Relaxed structures from a DFT study of gaseous NbEtF4; name: ethyltetrafluoroniobium

They can include metastable forms and fragments. An ion may have rearranged or come apart. Learned potentials proposed many of the starting structures.

The neutral form of NbEtF4 (2 C, 4 F, 5 H and 1 Nb atoms, singlet), relaxed in ωB97X-D3(BJ):
12
pbc="F F F"
Nb 0.405 0.064 1.364
C -0.864 0.058 -1.236
C 0.559 -0.216 -0.73
H -1.588 -0.635 -0.798
H -0.915 -0.063 -2.321
H -1.183 1.079 -1.008
H 1.28 0.492 -1.143
H 0.874 -1.24 -0.939
F 1.941 -0.169 2.36
F 0.79 1.865 1.001
F -1.264 0.523 2.025
F -0.034 -1.76 1.424

The cation of NbEtF4 (2 C, 4 F, 5 H and 1 Nb atoms, charge +1, doublet), relaxed in ωB97X-D3(BJ):
12
pbc="F F F"
Nb 0.012 0.114 1.688
C -0.503 0.097 -1.6
C 0.638 -0.319 -0.76
H -1.409 -0.483 -1.418
H -0.213 -0.114 -2.646
H -0.704 1.169 -1.553
H 1.526 0.314 -0.721
H 0.813 -1.384 -0.595
F -1.272 -1.078 1.258
F 1.687 -0.521 1.894
F -0.416 0.416 3.416
F -0.158 1.788 1.038

The anion of NbEtF4 (2 C, 4 F, 5 H and 1 Nb atoms, charge -1, doublet), relaxed in ωB97X-D3(BJ):
12
pbc="F F F"
Nb 0.172 0.236 1.518
C -0.646 -0.323 -1.511
C 0.538 0.018 -0.607
H -1.109 -1.267 -1.21
H -0.361 -0.411 -2.571
H -1.428 0.437 -1.436
H 1.012 0.962 -0.913
H 1.331 -0.739 -0.689
F -0.22 2.057 1.917
F -1.782 -0.125 1.323
F 0.379 -1.448 2.387
F 2.115 0.603 1.792

The neutral form of NbEtF3 (2 C, 3 F, 5 H and 1 Nb atoms, doublet), relaxed in ωB97X-D3(BJ):
11
pbc="F F F"
Nb 1.532 -0.127 0.387
C -1.156 0.413 -0.765
C -0.577 -0.342 0.438
H -0.903 1.477 -0.728
H -2.247 0.344 -0.804
H -0.776 0.009 -1.71
H -0.83 -1.408 0.409
H -0.955 0.056 1.386
F 1.587 1.704 0.77
F 1.835 -1.148 -1.151
F 2.489 -0.979 1.768

The cation of NbEtF3 (2 C, 3 F, 5 H and 1 Nb atoms, charge +1, singlet), relaxed in ωB97X-D3(BJ):
11
pbc="F F F"
Nb 1.196 0.632 0.144
C -0.866 -0.724 -0.601
C -0.677 0.061 0.711
H -1.689 -0.323 -1.191
H 0.005 -0.686 -1.304
H -0.998 -1.788 -0.413
H -1.351 0.914 0.831
H -0.676 -0.554 1.614
F 1.015 1.688 -1.313
F 1.834 1.642 1.5
F 2.208 -0.862 0.023

The anion of NbEtF3 (2 C, 3 F, 5 H and 1 Nb atoms, charge -1, singlet), relaxed in ωB97X-D3(BJ):
11
pbc="F F F"
Nb 1.558 0.677 0.103
C -1.412 -0.519 -0.485
C -0.298 -0.333 0.538
H -1.001 -0.784 -1.463
H -2.14 -1.295 -0.204
H -1.968 0.416 -0.615
H -0.689 -0.065 1.524
H 0.252 -1.305 0.684
F 1.88 0.824 1.993
F 1.417 0.023 -1.699
F 2.401 2.359 -0.376
